Relaxed structures from a DFT study of interstitial N at the coincidence interface of RhAl(110) with O-terminated α-quartz SiO2(0001)

They can include metastable forms and reference structures, such as a clean host or a free molecule. Learned potentials proposed many of the starting structures, and made any amorphous part.

A periodic cell (Al64NRh64), relaxed in r2SCAN:
129
Lattice="11.9142 0 0 0 11.9142 0 0 0 11.9142" pbc="T T T"
Rh 3.109 2.981 0.004
Rh 5.989 2.969 0.004
Rh 8.896 2.97 0.004
Rh 11.777 2.981 0.005
N 1.486 4.454 0.004
Rh 3.101 5.956 0.004
Rh 5.988 5.964 0.004
Rh 8.898 5.964 0.004
Rh 11.785 5.955 0.004
Rh 0 8.938 0.004
Rh 2.972 8.936 0.004
Rh 5.956 8.942 0.004
Rh 8.93 8.942 0.004
Rh 0 11.912 0.004
Rh 2.971 11.91 0.004
Rh 5.956 11.906 0.004
Rh 8.929 11.906 0.004
Al 1.486 1.504 1.486
Al 4.473 1.487 1.488
Al 7.443 1.484 1.494
Al 10.413 1.487 1.489
Al 4.51 4.468 1.528
Al 7.443 4.467 1.495
Al 10.375 4.468 1.528
Al 1.485 7.431 1.486
Al 4.472 7.446 1.488
Al 10.414 7.447 1.488
Al 7.443 7.45 1.494
Al 1.485 10.424 1.486
Al 4.46 10.424 1.49
Al 7.443 10.424 1.494
Al 10.426 10.424 1.49
Al 1.486 4.468 1.779
Rh 2.993 2.962 3.009
Rh 5.963 2.972 2.993
Rh 8.923 2.972 2.994
Rh 11.893 2.962 3.009
Rh 2.993 5.973 3.009
Rh 5.963 5.963 2.994
Rh 8.923 5.963 2.994
Rh 11.893 5.972 3.01
Rh 2.975 8.936 2.981
Rh 5.953 8.937 2.981
Rh 8.933 8.937 2.982
Rh 11.911 8.937 2.981
Rh 2.975 11.912 2.981
Rh 5.953 11.911 2.982
Rh 8.932 11.911 2.981
Rh 11.911 11.912 2.981
Al 1.486 1.483 4.476
Al 4.472 1.477 4.478
Al 7.443 1.48 4.476
Al 10.413 1.477 4.478
Al 1.486 4.467 4.517
Al 4.473 4.467 4.481
Al 7.443 4.467 4.476
Al 10.413 4.467 4.481
Al 1.485 7.452 4.476
Al 4.472 7.458 4.479
Al 7.443 7.454 4.476
Al 10.413 7.458 4.479
Al 1.486 10.424 4.467
Al 4.461 10.424 4.468
Al 7.443 10.424 4.469
Al 10.425 10.424 4.468
Rh 2.983 2.97 5.961
Rh 5.959 2.975 5.961
Rh 8.927 2.975 5.961
Rh 11.902 2.969 5.962
Rh 2.983 5.965 5.961
Rh 5.958 5.96 5.961
Rh 8.927 5.96 5.961
Rh 11.902 5.965 5.961
Rh 2.975 8.94 5.961
Rh 5.954 8.941 5.961
Rh 8.931 8.941 5.961
Rh 11.911 8.94 5.961
Rh 2.974 11.908 5.961
Rh 5.954 11.908 5.961
Rh 8.931 11.908 5.961
Rh 11.911 11.908 5.961
Al 1.486 1.483 7.447
Al 4.472 1.476 7.444
Al 7.443 1.48 7.447
Al 10.413 1.476 7.444
Al 1.486 4.467 7.406
Al 4.473 4.467 7.441
Al 7.443 4.467 7.447
Al 10.413 4.467 7.441
Al 1.486 7.452 7.446
Al 4.472 7.458 7.444
Al 7.443 7.454 7.447
Al 10.413 7.458 7.444
Al 1.486 10.425 7.456
Al 4.461 10.424 7.455
Al 7.443 10.424 7.454
Al 10.425 10.424 7.454
Rh 2.993 2.962 8.913
Rh 5.963 2.971 8.929
Rh 8.923 2.972 8.929
Rh 11.893 2.962 8.914
Rh 2.993 5.972 8.913
Rh 5.962 5.963 8.929
Rh 8.923 5.963 8.929
Rh 11.893 5.972 8.913
Rh 2.975 8.937 8.941
Rh 5.953 8.937 8.941
Rh 8.933 8.937 8.941
Rh 11.911 8.937 8.942
Rh 2.975 11.912 8.942
Rh 5.953 11.911 8.941
Rh 8.932 11.912 8.941
Rh 11.911 11.913 8.941
Al 1.485 4.468 10.143
Al 1.486 1.504 10.437
Al 4.472 1.487 10.434
Al 7.442 1.484 10.428
Al 10.413 1.487 10.434
Al 4.51 4.468 10.395
Al 7.443 4.467 10.428
Al 10.376 4.468 10.395
Al 1.486 7.431 10.436
Al 4.472 7.447 10.434
Al 10.414 7.447 10.435
Al 7.443 7.45 10.428
Al 1.486 10.424 10.437
Al 4.459 10.424 10.432
Al 7.443 10.424 10.429
Al 10.426 10.424 10.432

A periodic cell (Al64NRh64), relaxed in r2SCAN:
129
Lattice="11.9142 0 0 0 11.9142 0 0 0 11.9142" pbc="T T T"
Rh 2.952 5.773 0.008
Rh 5.945 5.781 0.021
Rh 8.937 5.773 0.008
Rh 2.953 8.733 0.008
Rh 5.945 8.725 0.021
Rh 8.938 8.733 0.008
Al 1.485 1.296 1.476
Al 4.482 1.296 1.46
Al 7.408 1.296 1.46
Al 10.406 1.296 1.476
Al 1.481 4.257 1.479
Al 4.456 4.269 1.484
Al 7.434 4.268 1.484
Al 10.409 4.257 1.48
Al 1.465 7.253 1.495
Al 4.451 7.253 1.497
Al 7.439 7.253 1.497
Al 10.425 7.253 1.495
Al 1.481 10.249 1.479
Al 4.456 10.238 1.483
Al 7.435 10.238 1.484
Al 10.409 10.249 1.479
Rh 2.974 2.777 2.972
Rh 5.945 2.786 2.971
Rh 8.916 2.777 2.972
Rh 11.902 2.779 2.972
Rh 2.962 5.758 2.972
Rh 5.945 5.761 2.972
Rh 8.928 5.758 2.972
Rh 11.902 5.753 2.972
Rh 2.962 8.748 2.972
Rh 5.945 8.745 2.972
Rh 8.928 8.748 2.972
Rh 11.902 8.753 2.972
Rh 2.974 11.729 2.972
Rh 5.945 11.721 2.971
Rh 8.916 11.729 2.972
Rh 11.902 11.727 2.972
Al 1.466 7.253 4.45
Al 4.451 7.253 4.448
Al 7.439 7.253 4.448
Al 10.424 7.253 4.45
Al 1.485 1.296 4.468
Al 4.482 1.296 4.483
Al 7.408 1.296 4.483
Al 10.405 1.296 4.468
Al 1.481 4.257 4.465
Al 4.455 4.269 4.46
Al 7.434 4.269 4.46
Al 10.409 4.257 4.465
Al 1.481 10.249 4.465
Al 4.456 10.238 4.46
Al 7.434 10.237 4.46
Al 10.409 10.249 4.465
Rh 2.953 5.773 5.937
Rh 5.945 5.78 5.923
Rh 8.937 5.772 5.937
Rh 11.902 5.758 5.947
Rh 2.953 8.734 5.937
Rh 5.945 8.726 5.923
Rh 8.937 8.734 5.937
Rh 11.902 8.748 5.946
Rh 2.977 2.778 5.962
Rh 5.944 2.814 5.964
Rh 8.912 2.778 5.961
Rh 11.902 2.777 5.959
Rh 2.978 11.727 5.962
Rh 5.945 11.693 5.963
Rh 8.912 11.728 5.961
Rh 11.902 11.729 5.958
Al 1.477 4.269 7.44
Al 4.421 4.349 7.405
Al 7.469 4.349 7.405
Al 10.412 4.268 7.44
Al 1.465 7.253 7.435
Al 4.452 7.253 7.436
Al 7.438 7.253 7.436
Al 10.425 7.253 7.435
Al 1.477 10.237 7.44
Al 4.421 10.157 7.405
Al 7.469 10.157 7.404
Al 10.413 10.238 7.439
Al 1.5 1.296 7.466
Al 4.533 1.296 7.516
Al 7.355 1.296 7.516
Al 10.389 1.296 7.466
N 5.943 1.296 8.917
Rh 2.98 2.813 8.93
Rh 8.91 2.812 8.93
Rh 11.902 2.785 8.93
Rh 5.945 3.253 8.935
Rh 2.939 5.781 8.929
Rh 8.951 5.78 8.929
Rh 11.902 5.761 8.929
Rh 5.945 5.877 8.929
Rh 5.945 8.629 8.929
Rh 2.939 8.726 8.929
Rh 8.951 8.725 8.929
Rh 11.902 8.745 8.929
Rh 5.946 11.253 8.935
Rh 2.98 11.694 8.929
Rh 8.909 11.693 8.93
Rh 11.901 11.721 8.929
Al 4.535 1.296 10.335
Al 7.354 1.296 10.335
Al 1.5 1.296 10.393
Al 10.39 1.296 10.393
Al 1.477 4.269 10.419
Al 10.413 4.269 10.419
Al 1.464 7.253 10.424
Al 4.452 7.253 10.423
Al 7.438 7.253 10.422
Al 10.425 7.253 10.424
Al 1.477 10.238 10.419
Al 10.413 10.238 10.419
Al 4.419 4.351 10.456
Al 7.471 4.351 10.455
Al 4.419 10.156 10.455
Al 7.472 10.155 10.455
Rh 2.977 2.778 11.897
Rh 5.945 2.812 11.893
Rh 8.913 2.779 11.897
Rh 11.902 2.777 11.9
Rh 11.902 5.758 11.912
Rh 11.902 8.748 11.912
Rh 2.978 11.728 11.897
Rh 5.946 11.694 11.892
Rh 8.913 11.728 11.897
Rh 11.902 11.73 11.9

A periodic cell (Al64NRh64), relaxed in r2SCAN:
129
Lattice="11.9142 0 0 0 11.9142 0 0 0 11.9142" pbc="T T T"
Rh 2.988 -0.001 0.018
Rh 5.963 -0.001 0.012
Rh 8.932 -0.001 0.012
Rh 11.907 0 0.017
Rh 2.997 2.95 0.025
Rh 5.967 2.967 0.016
Rh 8.928 2.968 0.016
Rh 11.898 2.951 0.024
Rh 3.107 5.956 0.01
Rh 5.993 5.957 0.016
Rh 8.902 5.957 0.016
Rh 11.788 5.957 0.009
Rh 5.968 8.945 0.016
Rh 8.928 8.945 0.016
Rh 2.997 8.962 0.025
Rh 11.898 8.963 0.024
Al 1.491 1.486 1.505
Al 4.478 1.483 1.511
Al 7.448 1.487 1.507
Al 10.418 1.484 1.511
Al 1.491 4.473 1.485
Al 4.478 4.472 1.5
Al 7.448 4.466 1.503
Al 10.418 4.473 1.5
Al 1.49 7.44 1.484
Al 4.478 7.44 1.5
Al 7.448 7.446 1.503
Al 10.418 7.44 1.5
Al 1.491 10.427 1.505
Al 4.478 10.429 1.511
Al 7.448 10.426 1.507
Al 10.418 10.43 1.511
Rh 0.002 -0.001 2.993
Rh 2.98 -0.001 2.993
Rh 5.959 -0.001 2.993
Rh 8.936 -0.001 2.993
Rh 0.001 2.98 2.988
Rh 2.98 2.98 2.989
Rh 5.958 2.979 2.99
Rh 8.937 2.979 2.99
Rh 0.004 5.957 2.991
Rh 2.977 5.957 2.99
Rh 5.962 5.956 2.994
Rh 8.934 5.957 2.995
Rh 0.001 8.933 2.989
Rh 2.98 8.933 2.989
Rh 5.958 8.934 2.99
Rh 8.938 8.934 2.99
Al 1.491 1.495 4.477
Al 4.466 1.494 4.477
Al 7.448 1.493 4.477
Al 10.429 1.494 4.477
Al 1.491 4.475 4.477
Al 4.465 4.471 4.477
Al 7.448 4.468 4.477
Al 10.431 4.471 4.477
Al 1.49 7.438 4.477
Al 4.465 7.442 4.477
Al 7.448 7.445 4.477
Al 10.43 7.442 4.477
Al 1.491 10.418 4.477
Al 4.466 10.419 4.477
Al 7.448 10.42 4.477
Al 10.429 10.419 4.477
Rh 0.002 -0.001 5.961
Rh 2.98 -0.001 5.961
Rh 5.959 -0.001 5.961
Rh 8.936 0 5.961
Rh 0.001 2.98 5.965
Rh 2.98 2.98 5.965
Rh 5.958 2.979 5.964
Rh 8.937 2.979 5.964
Rh 0.004 5.956 5.964
Rh 2.977 5.957 5.963
Rh 5.961 5.956 5.959
Rh 8.934 5.957 5.959
Rh 0.001 8.933 5.965
Rh 2.98 8.933 5.965
Rh 5.958 8.934 5.963
Rh 8.937 8.934 5.963
Al 1.491 1.486 7.448
Al 4.478 1.483 7.443
Al 7.447 1.487 7.447
Al 10.418 1.484 7.443
Al 1.491 10.427 7.448
Al 4.478 10.429 7.443
Al 7.448 10.426 7.447
Al 10.418 10.43 7.443
Al 1.491 4.473 7.47
Al 4.477 4.473 7.454
Al 7.447 4.467 7.45
Al 10.418 4.473 7.454
Al 1.49 7.44 7.469
Al 4.477 7.44 7.454
Al 7.448 7.446 7.45
Al 10.418 7.441 7.454
Rh 2.989 -0.001 8.936
Rh 5.963 0 8.941
Rh 8.932 0 8.941
Rh 11.907 0 8.936
Rh 2.997 2.95 8.93
Rh 5.967 2.968 8.938
Rh 8.928 2.968 8.938
Rh 11.898 2.951 8.929
Rh 3.107 5.956 8.944
Rh 5.993 5.956 8.938
Rh 8.902 5.957 8.938
Rh 11.789 5.957 8.943
Rh 5.967 8.945 8.938
Rh 8.928 8.945 8.938
Rh 2.997 8.962 8.929
Rh 11.898 8.963 8.929
Al 1.491 1.444 10.434
Al 4.478 1.48 10.434
Al 7.448 1.487 10.434
Al 10.417 1.481 10.434
Al 1.491 4.181 10.434
Al 4.514 4.433 10.434
Al 10.382 4.433 10.434
Al 7.448 4.465 10.434
N 1.491 5.957 10.435
Al 7.448 7.448 10.434
Al 4.514 7.48 10.434
Al 10.382 7.48 10.434
Al 1.491 7.732 10.434
Al 4.478 10.432 10.434
Al 7.448 10.426 10.434
Al 10.417 10.432 10.434
Al 1.491 10.468 10.434

A periodic cell (Al64NRh64), relaxed in r2SCAN:
129
Lattice="11.9142 0 0 0 11.9142 0 0 0 11.9142" pbc="T T T"
N 1.483 5.953 0.003
Al 1.484 4.543 1.409
Al 1.482 7.366 1.408
Al 1.483 1.511 1.462
Al 4.456 1.487 1.487
Al 7.44 1.475 1.492
Al 10.425 1.488 1.488
Al 4.538 4.43 1.521
Al 10.343 4.43 1.522
Al 7.44 4.462 1.491
Al 7.441 7.449 1.491
Al 4.538 7.481 1.522
Al 10.344 7.481 1.521
Al 1.483 10.4 1.461
Al 4.456 10.422 1.488
Al 7.441 10.436 1.492
Al 10.426 10.424 1.487
Rh 0.001 2.988 2.966
Rh 2.966 2.988 2.966
Rh 5.96 2.963 2.99
Rh 8.921 2.963 2.991
Rh 3.002 5.955 2.961
Rh 5.968 5.955 3.003
Rh 8.913 5.956 3.003
Rh 11.88 5.955 2.962
Rh 0.001 8.923 2.966
Rh 2.966 8.923 2.966
Rh 5.961 8.947 2.991
Rh 8.921 8.948 2.991
Rh 0.003 11.913 2.969
Rh 2.964 11.912 2.969
Rh 5.946 11.912 2.98
Rh 8.935 11.912 2.98
Al 1.484 4.492 4.443
Al 1.483 7.419 4.442
Al 1.484 1.495 4.459
Al 4.445 1.492 4.462
Al 7.44 1.476 4.478
Al 10.436 1.492 4.462
Al 4.457 4.466 4.466
Al 7.44 4.462 4.479
Al 10.425 4.466 4.467
Al 4.457 7.445 4.466
Al 7.441 7.449 4.479
Al 10.425 7.445 4.467
Al 1.483 10.416 4.459
Al 4.445 10.419 4.462
Al 7.441 10.435 4.478
Al 10.436 10.419 4.462
Rh 0.003 2.985 5.955
Rh 2.964 2.985 5.955
Rh 5.946 2.973 5.955
Rh 8.935 2.973 5.955
Rh 2.972 5.956 5.954
Rh 5.948 5.955 5.954
Rh 8.933 5.955 5.955
Rh 11.909 5.955 5.956
Rh 0.003 8.926 5.955
Rh 2.964 8.926 5.955
Rh 5.946 8.938 5.955
Rh 8.935 8.938 5.955
Rh 0.001 11.913 5.955
Rh 2.966 11.912 5.955
Rh 5.94 11.912 5.955
Rh 8.941 11.913 5.955
Al 4.444 1.492 7.448
Al 7.44 1.476 7.432
Al 10.436 1.492 7.448
Al 4.456 4.466 7.443
Al 7.44 4.462 7.431
Al 10.425 4.466 7.444
Al 4.456 7.445 7.443
Al 7.44 7.449 7.431
Al 10.425 7.445 7.444
Al 4.445 10.419 7.448
Al 7.441 10.435 7.432
Al 10.436 10.419 7.448
Al 1.484 1.495 7.451
Al 1.484 4.492 7.468
Al 1.483 7.419 7.468
Al 1.483 10.416 7.451
Rh 8.935 -0.001 8.93
Rh 0.001 2.988 8.943
Rh 2.966 2.988 8.944
Rh 5.96 2.963 8.919
Rh 8.92 2.963 8.919
Rh 3.001 5.956 8.949
Rh 5.968 5.955 8.906
Rh 8.912 5.956 8.907
Rh 0.001 8.923 8.944
Rh 2.966 8.923 8.943
Rh 5.96 8.948 8.919
Rh 8.921 8.948 8.919
Rh 0.003 11.913 8.941
Rh 2.964 11.912 8.941
Rh 5.946 11.913 8.93
Rh 11.879 5.955 8.95
Al 1.484 1.511 10.448
Al 4.455 1.487 10.423
Al 7.44 1.475 10.418
Al 10.425 1.488 10.422
Al 4.538 4.43 10.388
Al 10.342 4.429 10.387
Al 7.44 4.462 10.419
Al 7.441 7.449 10.419
Al 4.539 7.482 10.387
Al 10.342 7.482 10.387
Al 1.484 10.4 10.448
Al 4.456 10.423 10.422
Al 7.441 10.436 10.418
Al 10.425 10.424 10.423
Al 1.484 4.544 10.505
Al 1.483 7.365 10.504
Rh 8.933 -0.001 11.912
Rh 11.909 0 11.912
Rh 5.968 2.949 11.912
Rh 8.912 2.949 11.912
Rh 2.999 2.99 11.912
Rh 11.881 2.992 11.912
Rh 3.44 5.958 11.91
Rh 6.065 5.955 11.912
Rh 8.816 5.955 11.912
Rh 11.441 5.955 11.909
Rh 3 8.919 11.912
Rh 11.882 8.921 11.912
Rh 5.969 8.962 11.912
Rh 8.913 8.962 11.912
Rh 2.972 11.91 11.912
Rh 5.948 11.912 11.912

A periodic cell (Al61NO72Rh61Si30), relaxed in r2SCAN with the first 38 atoms held:
225
Lattice="0 8.4245 0 -14.8926 0 0 0.5693 0.2004 23.4122" pbc="T T T"
Al -10.177 3.389 0.026
Al -4.3 7.672 0.021
Rh -2.67 1.131 0.125
Al -13.15 7.569 0.123
Rh -14.691 1.071 0.217
Rh -8.863 1.084 0.192
Rh -11.723 1.167 0.22
Rh -5.828 1.233 0.186
Rh -11.788 5.259 0.218
Rh -14.634 5.407 0.199
Rh -8.808 5.444 0.193
Rh -5.75 5.397 0.224
Rh -2.781 5.425 0.198
Si -7.641 7.001 20.704
Si -2.621 7.114 20.727
Si -10.2 2.523 20.787
Si -0.187 2.791 20.788
Si -5.125 2.963 20.756
Si -12.622 6.789 20.821
O -1.437 8.027 21.31
O -3.936 3.695 21.536
O -11.61 2.44 21.59
O -14.025 6.661 21.62
O -8.972 6.839 21.62
O -6.437 7.47 21.654
O -1.427 2.673 21.831
O -6.325 2.757 21.832
O -9.073 2.814 21.922
O -14.063 3.468 21.922
O -3.625 6.866 21.979
O -11.574 7.216 22.04
Al -0.347 7.653 22.608
Al -12.498 3.417 22.828
Al -9.851 7.687 22.899
Al -3.614 3.521 23.243
Al -6.742 3.625 23.315
Al -0.682 3.595 23.274
Al -6.664 7.776 23.361
Al -1.289 1.232 2.143
Al -7.278 1.255 2.137
Al -4.258 1.263 2.083
Rh -2.77 3.333 2.11
Rh -14.693 3.359 2.126
Al -7.255 5.479 2.129
Al -1.298 5.465 2.116
Al -10.227 1.244 2.175
Al -13.204 1.253 2.168
Rh -11.709 3.342 2.183
Rh -8.719 3.371 2.156
Rh -5.758 3.367 2.155
Al -13.2 5.444 2.193
Al -10.232 5.473 2.167
Al -4.263 5.463 2.153
Rh -14.705 7.535 2.187
Rh -11.683 7.561 2.183
Rh -8.731 7.577 2.185
Rh -5.758 7.592 2.161
Rh -2.792 7.591 2.165
Rh -14.691 1.241 4.25
Al -13.201 3.351 4.212
Al -10.224 3.362 4.22
Al -7.238 3.368 4.223
Al -4.273 3.356 4.191
Al -1.285 3.353 4.176
Rh -2.781 5.457 4.243
Al -13.2 7.564 4.208
Al -10.204 7.573 4.249
Al -7.256 7.58 4.221
Al -4.263 7.58 4.209
Al -1.302 7.562 4.221
Rh -11.709 1.254 4.284
Rh -8.733 1.277 4.279
Rh -5.758 1.262 4.256
Rh -2.786 1.262 4.252
Rh -14.699 5.461 4.268
Rh -11.708 5.47 4.28
Rh -8.728 5.47 4.277
Rh -5.761 5.482 4.265
Al -1.291 1.244 6.344
Rh -14.689 3.352 6.292
Rh -11.704 3.365 6.33
Rh -8.736 3.377 6.344
Rh -5.767 3.371 6.333
Rh -2.792 3.358 6.286
Rh -14.69 7.564 6.321
Rh -11.713 7.575 6.335
Rh -5.767 7.581 6.336
Rh -2.787 7.565 6.319
Al -13.201 1.246 6.373
Al -10.215 1.26 6.396
Al -7.245 1.259 6.387
Al -4.277 1.252 6.369
Al -13.2 5.463 6.376
Al -10.218 5.47 6.389
Al -7.247 5.479 6.394
Al -4.275 5.469 6.364
Al -1.299 5.46 6.365
Rh -8.725 7.585 6.351
Al -1.295 3.346 8.327
Rh -14.681 1.241 8.417
Rh -2.772 1.243 8.392
Rh -11.707 1.261 8.433
Al -13.195 3.345 8.393
Al -4.29 3.344 8.402
Al -7.263 3.368 8.441
Rh -14.676 5.438 8.416
Rh -2.808 5.435 8.399
Rh -11.711 5.454 8.448
Rh -8.731 5.492 8.449
Al -13.212 7.564 8.445
Al -10.239 7.577 8.438
Al -4.315 7.567 8.445
Al -1.262 7.557 8.412
Rh -5.759 1.244 8.452
Rh -8.731 1.259 8.456
Al -10.227 3.367 8.482
Rh -5.766 5.49 8.471
Al -7.233 7.594 8.518
Rh -11.807 3.258 10.396
Rh -8.728 3.329 10.398
Rh -5.723 3.301 10.39
Rh -2.747 3.441 10.418
Rh 0.046 3.415 10.368
Rh 0.172 7.422 10.43
Rh -11.76 7.526 10.375
Rh -8.793 7.531 10.405
Rh -2.753 7.462 10.357
Rh -5.71 7.596 10.547
Al -13.289 1.197 10.74
Al -4.151 1.216 10.681
Al -10.274 1.297 10.698
Al -7.278 5.557 10.662
Rh -1.323 1.136 10.791
Al -13.218 5.422 10.763
Al -10.202 5.455 10.761
Al -7.196 1.26 10.907
Al -4.279 5.509 10.86
Al -1.343 5.469 10.862
N -1.31 2.732 11.585
O -9.845 0.308 12.126
O -12.66 4.465 12.186
O -7.161 4.654 12.201
O -13.389 1.341 12.462
O -4.073 1.448 12.53
O -10.404 5.657 12.497
O -7.586 1.456 12.628
O -4.651 5.071 12.649
Al -1.708 7.483 12.62
Al -4 3.272 12.707
O -1.492 5.626 12.714
O -5.449 7.635 12.778
Si -8.764 0.594 13.325
Si -11.505 4.804 13.305
O -0.21 7.902 13.325
Si -6.112 4.796 13.403
Si -4.49 0.203 13.521
Si -13.931 0.51 13.712
O -2.715 3.466 13.81
O -10.759 3.496 13.909
O -8.154 7.647 13.928
O -5.498 3.328 13.99
Si -1.663 4.629 14.017
O -2.995 7.857 14
O -12.679 8.107 14.336
O -0.256 4.009 14.495
O -9.543 1.297 14.559
O -12.231 5.525 14.556
O -6.784 5.523 14.666
O -4.933 0.954 14.891
O 0.357 1.454 14.877
Si -10.296 2.587 15.155
O -2.216 5.617 15.175
Si -7.714 6.773 15.194
Si -5.358 2.427 15.395
Si -12.642 6.86 15.35
Si -2.755 7.076 15.505
Si -0.154 2.794 15.566
O -11.611 2.224 16.026
O -9.057 6.34 15.994
O -14.096 6.712 16.05
O -6.802 2.405 16.051
O -1.6 2.562 16.247
O -9.256 3.306 16.182
O -4.195 7.003 16.166
O -6.777 7.552 16.258
O -4.233 3.064 16.354
O -1.633 7.787 16.409
O -11.555 7.125 16.507
O -13.996 3.214 16.71
Si -7.922 3.021 17.042
Si -10.075 6.958 17.098
Si -0.265 7.25 17.133
Si -5.444 7.355 17.14
Si -12.515 2.846 17.207
Si -2.843 2.925 17.198
O -7.403 4.415 17.65
O -9.603 8.42 17.588
O -11.89 4.216 17.777
O -5.163 0.328 17.894
O -2.549 4.306 17.985
O 0.311 8.512 17.957
O -0.568 6.027 18.138
O -5.558 6.144 18.191
O -2.988 1.74 18.278
O -8.121 1.993 18.267
O -12.588 1.766 18.407
O -10.133 6.017 18.42
Si -8.861 0.685 18.84
Si -6.459 4.971 18.837
Si -4.048 0.756 18.991
Si -11.08 4.857 19.008
Si -1.432 4.945 18.965
Si -13.592 0.701 19.07
O -5.542 3.783 19.418
O -0.46 3.78 19.547
O -3.302 7.836 19.458
O -7.826 8.072 19.498
O -10.183 3.741 19.727
O -12.696 7.959 19.727
O -9.904 1.143 19.999
O -7.348 5.556 20.04
O -12.132 5.435 20.111
O 0.439 1.425 20.232
O -2.113 5.668 20.222
O -4.713 1.475 20.256
